Relaxed structures from a DFT study of MoCp(CO)2 adsorbed on Mo(110) precovered with 11.4 O per nm²

They can include metastable forms and reference structures, such as a clean host or a free molecule. Learned potentials proposed many of the starting structures, and made any amorphous part.

A slab (C7H5Mo101O22), relaxed in rev-vdW-DF2 with the first 50 atoms held:
135
Lattice="13.6343 0 0 -4.5448 12.8545 0 0 0 25" pbc="T T F"
Mo 0 0 6
Mo 2.727 0 6
Mo 5.454 0 6
Mo 8.181 0 6
Mo 10.907 0 6
Mo -0.909 2.571 6
Mo 1.818 2.571 6
Mo 4.545 2.571 6
Mo 7.272 2.571 6
Mo 9.998 2.571 6
Mo -1.818 5.142 6
Mo 0.909 5.142 6
Mo 3.636 5.142 6
Mo 6.363 5.142 6
Mo 9.089 5.142 6
Mo -2.727 7.713 6
Mo 0 7.713 6
Mo 2.727 7.713 6
Mo 5.454 7.713 6
Mo 8.181 7.713 6
Mo -3.636 10.284 6
Mo -0.909 10.284 6
Mo 1.818 10.284 6
Mo 4.545 10.284 6
Mo 7.272 10.284 6
Mo 0.909 1.286 8.226
Mo 3.636 1.286 8.226
Mo 6.363 1.286 8.226
Mo 9.089 1.286 8.226
Mo 11.816 1.286 8.226
Mo 0 3.856 8.226
Mo 2.727 3.856 8.226
Mo 5.454 3.856 8.226
Mo 8.181 3.856 8.226
Mo 10.907 3.856 8.226
Mo -0.909 6.427 8.226
Mo 1.818 6.427 8.226
Mo 4.545 6.427 8.226
Mo 7.272 6.427 8.226
Mo 9.999 6.427 8.226
Mo -1.818 8.998 8.226
Mo 0.909 8.998 8.226
Mo 3.636 8.998 8.226
Mo 6.363 8.998 8.226
Mo 9.089 8.998 8.226
Mo -2.727 11.569 8.226
Mo 0 11.569 8.226
Mo 2.727 11.569 8.226
Mo 5.454 11.569 8.226
Mo 8.181 11.569 8.226
Mo 0.004 0.061 10.409
Mo 7.288 2.475 10.447
Mo 10.003 2.527 10.446
Mo 6.396 5.066 10.446
Mo 5.504 7.638 10.439
Mo -0.008 7.725 10.447
Mo 2.736 7.679 10.437
Mo 4.592 10.219 10.434
Mo -3.628 10.32 10.446
Mo -0.907 10.287 10.444
Mo 1.824 10.26 10.442
Mo 7.33 10.265 10.42
Mo 3.654 12.77 10.433
Mo 6.405 12.851 10.417
Mo 2.748 0.014 10.462
Mo 4.571 2.534 10.477
Mo 1.829 2.588 10.466
Mo 12.69 2.611 10.509
Mo 3.667 5.113 10.485
Mo 9.122 5.093 10.464
Mo 0.914 5.156 10.455
Mo 11.789 5.164 10.51
Mo 8.239 7.689 10.484
Mo 10.875 7.737 10.528
Mo 0.932 12.815 10.474
Mo 5.661 11.452 12.546
Mo 8.271 3.469 12.609
Mo 7.36 6.075 12.629
Mo 6.444 8.738 12.624
Mo 3.68 8.809 12.59
Mo -2.622 11.713 12.633
Mo 8.285 11.856 12.62
Mo 9.11 0.885 12.656
Mo 3.769 1.247 12.729
Mo 0.962 1.381 12.661
Mo 5.578 3.674 12.737
Mo 2.833 3.812 12.734
Mo 0.08 3.974 12.691
Mo 4.659 6.262 12.716
Mo 1.913 6.375 12.698
Mo -0.831 6.554 12.693
Mo 0.978 8.936 12.702
Mo -1.772 9.147 12.716
Mo 9.095 9.357 12.749
Mo 0.108 11.495 12.706
Mo 6.443 1.064 12.755
Mo 11.623 1.609 12.835
Mo 2.855 11.261 12.759
Mo 10.786 4.275 12.951
Mo 9.888 6.868 12.981
O 9.933 2.503 13.682
O 9.007 5.123 13.698
O 8.029 7.723 13.693
O 13.029 0.658 13.818
O 5.05 0.252 13.937
O 2.261 0.437 13.86
O 6.887 2.675 13.903
O 4.128 2.856 13.938
O 1.362 3 13.88
O 12.243 3.299 13.885
O 5.959 5.313 13.914
O 3.223 5.442 13.909
O 0.46 5.596 13.892
O 2.303 8.013 13.886
O -0.46 8.176 13.899
O 1.391 10.543 13.934
O -1.404 10.774 13.9
O 11.349 5.922 13.965
O 4.997 8.167 14.004
O 10.439 8.51 14.008
C 6.957 10.456 14.075
C 4.289 11.885 14.18
O 8.078 0.103 14.448
O 8.232 10.544 14.414
Mo 5.132 10.116 14.846
H 4.245 7.889 16.708
H 6.871 8.548 16.749
C 4.65 8.895 16.808
C 6.034 9.241 16.803
C 3.885 10.09 16.834
H 2.8 10.162 16.792
C 6.127 10.667 16.856
C 4.802 11.193 16.87
H 7.049 11.244 16.866
H 4.527 12.244 16.907

A slab (C7H5Mo101O22), relaxed in rev-vdW-DF2 with the first 50 atoms held:
135
Lattice="13.6343 0 0 -4.5448 12.8545 0 0 0 25" pbc="T T F"
Mo 0 0 6
Mo 2.727 0 6
Mo 5.454 0 6
Mo 8.181 0 6
Mo 10.907 0 6
Mo -0.909 2.571 6
Mo 1.818 2.571 6
Mo 4.545 2.571 6
Mo 7.272 2.571 6
Mo 9.998 2.571 6
Mo -1.818 5.142 6
Mo 0.909 5.142 6
Mo 3.636 5.142 6
Mo 6.363 5.142 6
Mo 9.089 5.142 6
Mo -2.727 7.713 6
Mo 0 7.713 6
Mo 2.727 7.713 6
Mo 5.454 7.713 6
Mo 8.181 7.713 6
Mo -3.636 10.284 6
Mo -0.909 10.284 6
Mo 1.818 10.284 6
Mo 4.545 10.284 6
Mo 7.272 10.284 6
Mo 0.909 1.286 8.226
Mo 3.636 1.286 8.226
Mo 6.363 1.286 8.226
Mo 9.089 1.286 8.226
Mo 11.816 1.286 8.226
Mo 0 3.856 8.226
Mo 2.727 3.856 8.226
Mo 5.454 3.856 8.226
Mo 8.181 3.856 8.226
Mo 10.907 3.856 8.226
Mo -0.909 6.427 8.226
Mo 1.818 6.427 8.226
Mo 4.545 6.427 8.226
Mo 7.272 6.427 8.226
Mo 9.999 6.427 8.226
Mo -1.818 8.998 8.226
Mo 0.909 8.998 8.226
Mo 3.636 8.998 8.226
Mo 6.363 8.998 8.226
Mo 9.089 8.998 8.226
Mo -2.727 11.569 8.226
Mo 0 11.569 8.226
Mo 2.727 11.569 8.226
Mo 5.454 11.569 8.226
Mo 8.181 11.569 8.226
Mo 9.989 2.536 10.435
Mo -1.793 5.122 10.422
Mo 0.935 5.143 10.414
Mo 9.074 5.097 10.409
Mo 0.05 7.718 10.412
Mo 2.754 7.71 10.438
Mo 2.742 0.001 10.471
Mo 7.257 2.547 10.461
Mo -0.895 2.556 10.467
Mo 1.823 2.575 10.479
Mo 4.54 2.571 10.467
Mo 3.642 5.139 10.451
Mo 6.368 5.116 10.457
Mo -2.681 7.687 10.473
Mo 5.491 7.69 10.47
Mo 8.241 7.67 10.5
Mo -3.583 10.243 10.506
Mo 7.334 10.243 10.483
Mo -0.886 10.279 10.451
Mo 1.845 10.277 10.464
Mo 4.592 10.273 10.46
Mo -4.512 12.838 10.469
Mo 0.921 12.849 10.461
Mo 3.647 12.834 10.461
Mo 6.396 12.833 10.476
Mo 10.873 3.684 12.619
Mo 10.081 6.118 12.65
Mo 4.65 6.424 12.632
Mo -0.752 6.454 12.57
Mo 1.067 8.995 12.64
Mo 11.856 1.131 12.678
Mo 0.932 1.224 12.722
Mo 3.691 1.231 12.712
Mo 6.417 1.238 12.713
Mo 9.138 1.183 12.703
Mo 8.183 3.729 12.69
Mo 2.702 3.829 12.675
Mo 5.426 3.84 12.739
Mo -0.03 3.852 12.693
Mo 7.371 6.338 12.704
Mo 1.884 6.417 12.737
Mo -1.598 8.947 12.74
Mo 6.552 8.934 12.721
Mo 3.788 8.985 12.679
Mo -2.602 11.521 12.717
Mo 0.105 11.536 12.698
Mo 2.847 11.539 12.708
Mo 5.571 11.476 12.724
Mo 8.325 11.459 12.732
Mo 9.293 8.87 12.852
O 5.08 8.026 13.846
O 2.358 8.08 13.846
O 2.271 0.308 13.898
O 5.003 0.31 13.894
O 7.731 0.305 13.911
O 10.471 0.269 13.897
O 13.166 0.283 13.901
O 9.51 2.822 13.894
O 1.306 2.9 13.851
O 4.002 2.925 13.879
O 6.765 2.879 13.9
O 8.636 5.377 13.892
O 5.861 5.478 13.878
O 7.851 7.967 13.926
O -1.243 10.57 13.892
O 1.421 10.575 13.86
O 4.163 10.601 13.9
O 6.903 10.562 13.915
O 9.645 10.554 13.922
O 12.172 3.258 14.064
C -2.344 7.014 14.062
C 0.383 5.566 14.368
O -2.773 8.25 14.402
O 1.584 5.668 14.755
Mo -1.506 5.242 14.859
H 9.561 5.435 16.475
H 10.886 3.096 16.598
C 11.323 4.081 16.746
C 10.625 5.312 16.67
C -2.051 6.37 16.817
H -2.273 7.435 16.801
C -0.919 4.361 16.924
H -0.119 3.627 16.986
C -0.766 5.781 16.988
H 0.172 6.314 17.116

A slab (C7H5Mo101O22), relaxed in rev-vdW-DF2 with the first 50 atoms held:
135
Lattice="13.6343 0 0 -4.5448 12.8545 0 0 0 25" pbc="T T F"
Mo 0 0 6
Mo 2.727 0 6
Mo 5.454 0 6
Mo 8.181 0 6
Mo 10.907 0 6
Mo -0.909 2.571 6
Mo 1.818 2.571 6
Mo 4.545 2.571 6
Mo 7.272 2.571 6
Mo 9.998 2.571 6
Mo -1.818 5.142 6
Mo 0.909 5.142 6
Mo 3.636 5.142 6
Mo 6.363 5.142 6
Mo 9.089 5.142 6
Mo -2.727 7.713 6
Mo 0 7.713 6
Mo 2.727 7.713 6
Mo 5.454 7.713 6
Mo 8.181 7.713 6
Mo -3.636 10.284 6
Mo -0.909 10.284 6
Mo 1.818 10.284 6
Mo 4.545 10.284 6
Mo 7.272 10.284 6
Mo 0.909 1.286 8.226
Mo 3.636 1.286 8.226
Mo 6.363 1.286 8.226
Mo 9.089 1.286 8.226
Mo 11.816 1.286 8.226
Mo 0 3.856 8.226
Mo 2.727 3.856 8.226
Mo 5.454 3.856 8.226
Mo 8.181 3.856 8.226
Mo 10.907 3.856 8.226
Mo -0.909 6.427 8.226
Mo 1.818 6.427 8.226
Mo 4.545 6.427 8.226
Mo 7.272 6.427 8.226
Mo 9.999 6.427 8.226
Mo -1.818 8.998 8.226
Mo 0.909 8.998 8.226
Mo 3.636 8.998 8.226
Mo 6.363 8.998 8.226
Mo 9.089 8.998 8.226
Mo -2.727 11.569 8.226
Mo 0 11.569 8.226
Mo 2.727 11.569 8.226
Mo 5.454 11.569 8.226
Mo 8.181 11.569 8.226
Mo 10.037 2.48 10.447
Mo 4.555 2.598 10.446
Mo -1.787 5.113 10.438
Mo 3.64 5.164 10.443
Mo -3.606 10.233 10.431
Mo 7.297 10.185 10.446
Mo -0.897 10.342 10.42
Mo 1.817 10.3 10.445
Mo 6.395 12.753 10.436
Mo 5.466 0.018 10.47
Mo 2.712 0.051 10.459
Mo -0.858 2.533 10.492
Mo 7.289 2.538 10.463
Mo 1.798 2.602 10.505
Mo 6.386 5.113 10.462
Mo 9.129 5.052 10.453
Mo 0.889 5.186 10.484
Mo 8.228 7.625 10.458
Mo -2.675 7.679 10.483
Mo 2.716 7.729 10.472
Mo 5.48 7.667 10.457
Mo -0.015 7.782 10.464
Mo 4.554 10.242 10.462
Mo -4.5 12.802 10.475
Mo 3.654 12.826 10.453
Mo 11.927 0.872 12.638
Mo 11.01 3.43 12.646
Mo 10.146 6.021 12.649
Mo 1.883 6.569 12.637
Mo 8.311 11.162 12.627
Mo 0.064 11.69 12.648
Mo 9.192 1.093 12.713
Mo 6.472 1.266 12.717
Mo 3.728 1.425 12.661
Mo 8.296 3.674 12.721
Mo 5.562 3.838 12.706
Mo 2.805 4.004 12.664
Mo 7.397 6.245 12.716
Mo 4.624 6.42 12.719
Mo 9.24 8.586 12.686
Mo 6.493 8.813 12.718
Mo 3.772 8.997 12.655
Mo -1.882 9.512 12.699
Mo 5.575 11.389 12.719
Mo 2.838 11.545 12.683
Mo -0.115 4.252 12.822
Mo -0.848 6.822 12.771
Mo 0.919 9.164 12.765
Mo -2.792 11.989 12.794
Mo 0.776 1.702 12.964
O 12.624 2.51 13.727
O -1.759 5.097 13.664
O -3.623 10.335 13.67
O 8.977 12.835 13.711
C -2.691 7.678 13.795
O 10.524 0.134 13.902
O 7.757 0.294 13.916
O 4.977 0.416 13.861
O 2.274 0.734 13.891
O 9.616 2.703 13.911
O 6.847 2.871 13.918
O 4.084 3.042 13.87
O 1.309 3.413 13.902
O 8.733 5.286 13.902
O 5.933 5.458 13.906
O 3.131 5.614 13.866
O 7.812 7.867 13.914
O 5 8.045 13.899
O 6.913 10.433 13.9
O 4.11 10.569 13.895
O 1.378 10.807 13.886
C 0.545 7.67 14.381
O 1.853 7.866 14.366
O 10.903 7.446 15.128
Mo -1.067 8.521 15.079
H -0.679 11.602 15.45
C -0.765 10.675 16.008
H 1.367 9.994 16.153
C 0.324 9.846 16.419
H -2.968 10.506 16.403
C -1.959 10.134 16.567
C -0.197 8.809 17.242
C -1.606 8.979 17.324
H 0.38 8.003 17.691
H -2.303 8.312 17.824

A slab (C7H5Mo101O22), relaxed in rev-vdW-DF2 with the first 50 atoms held:
135
Lattice="13.6343 0 0 -4.5448 12.8545 0 0 0 25" pbc="T T F"
Mo 0 0 6
Mo 2.727 0 6
Mo 5.454 0 6
Mo 8.181 0 6
Mo 10.907 0 6
Mo -0.909 2.571 6
Mo 1.818 2.571 6
Mo 4.545 2.571 6
Mo 7.272 2.571 6
Mo 9.998 2.571 6
Mo -1.818 5.142 6
Mo 0.909 5.142 6
Mo 3.636 5.142 6
Mo 6.363 5.142 6
Mo 9.089 5.142 6
Mo -2.727 7.713 6
Mo 0 7.713 6
Mo 2.727 7.713 6
Mo 5.454 7.713 6
Mo 8.181 7.713 6
Mo -3.636 10.284 6
Mo -0.909 10.284 6
Mo 1.818 10.284 6
Mo 4.545 10.284 6
Mo 7.272 10.284 6
Mo 0.909 1.286 8.226
Mo 3.636 1.286 8.226
Mo 6.363 1.286 8.226
Mo 9.089 1.286 8.226
Mo 11.816 1.286 8.226
Mo 0 3.856 8.226
Mo 2.727 3.856 8.226
Mo 5.454 3.856 8.226
Mo 8.181 3.856 8.226
Mo 10.907 3.856 8.226
Mo -0.909 6.427 8.226
Mo 1.818 6.427 8.226
Mo 4.545 6.427 8.226
Mo 7.272 6.427 8.226
Mo 9.999 6.427 8.226
Mo -1.818 8.998 8.226
Mo 0.909 8.998 8.226
Mo 3.636 8.998 8.226
Mo 6.363 8.998 8.226
Mo 9.089 8.998 8.226
Mo -2.727 11.569 8.226
Mo 0 11.569 8.226
Mo 2.727 11.569 8.226
Mo 5.454 11.569 8.226
Mo 8.181 11.569 8.226
Mo 2.736 0.03 10.448
Mo 1.82 2.59 10.449
Mo 11.793 5.197 10.424
Mo 0.019 7.744 10.395
Mo 8.209 7.663 10.44
Mo -2.739 7.778 10.424
Mo 3.676 12.769 10.447
Mo 13.616 0.03 10.514
Mo 4.566 2.545 10.46
Mo 7.316 2.488 10.463
Mo 10.039 2.548 10.458
Mo -0.923 2.627 10.507
Mo 3.651 5.1 10.454
Mo 6.402 5.055 10.466
Mo 9.124 5.113 10.459
Mo 0.902 5.151 10.453
Mo 5.478 7.614 10.457
Mo 2.736 7.671 10.46
Mo 4.567 10.177 10.45
Mo 7.313 10.229 10.491
Mo -3.646 10.325 10.477
Mo -0.909 10.298 10.466
Mo 1.832 10.26 10.456
Mo 0.928 12.827 10.462
Mo 6.411 12.818 10.489
Mo -0.894 6.602 12.503
Mo -0.028 3.968 12.621
Mo 9.191 0.865 12.654
Mo 6.475 1.118 12.729
Mo 3.733 1.275 12.711
Mo 0.976 1.421 12.682
Mo 8.345 3.452 12.671
Mo 5.571 3.677 12.72
Mo 2.774 3.859 12.704
Mo 10.896 4.2 12.707
Mo 7.431 6.013 12.679
Mo 4.671 6.243 12.717
Mo 1.893 6.445 12.675
Mo 9.982 6.782 12.664
Mo 6.523 8.551 12.666
Mo 0.996 8.994 12.684
Mo -1.701 9.117 12.656
Mo 5.551 11.124 12.655
Mo 2.839 11.393 12.719
Mo 0.118 11.563 12.707
Mo -2.622 11.712 12.667
Mo 11.715 1.639 12.814
Mo 3.737 8.793 12.752
Mo 9.065 9.381 12.803
Mo 8.056 11.941 12.95
O 10.077 2.523 13.692
O 9.194 5.153 13.673
O 8.306 7.707 13.661
O 7.159 10.232 13.723
O 6.256 12.76 13.714
O 7.793 0.144 13.925
O 5.024 0.314 13.925
O 2.263 0.473 13.888
O 13.123 0.797 13.914
O 6.914 2.735 13.915
O 4.09 2.906 13.899
O 1.266 3.099 13.863
O 6.011 5.299 13.91
O 3.189 5.483 13.881
O 5.08 7.861 13.919
O 4.146 10.404 13.921
O 1.387 10.582 13.921
O -1.359 10.695 13.866
O 9.558 10.985 13.888
O 2.118 7.993 14.048
C -0.693 5.574 14.311
O -1.259 4.462 14.579
Mo 0.365 7.207 15.033
H -2.199 9.034 15.373
C 1.531 5.743 15.785
C -1.395 8.548 15.919
H 0.214 10.113 15.913
C -0.139 9.142 16.254
O 2.028 4.906 16.398
H -2.285 6.557 16.455
C -1.458 7.26 16.526
C 0.566 8.23 17.089
C -0.258 7.062 17.257
H 1.548 8.388 17.527
H -0.022 6.191 17.863
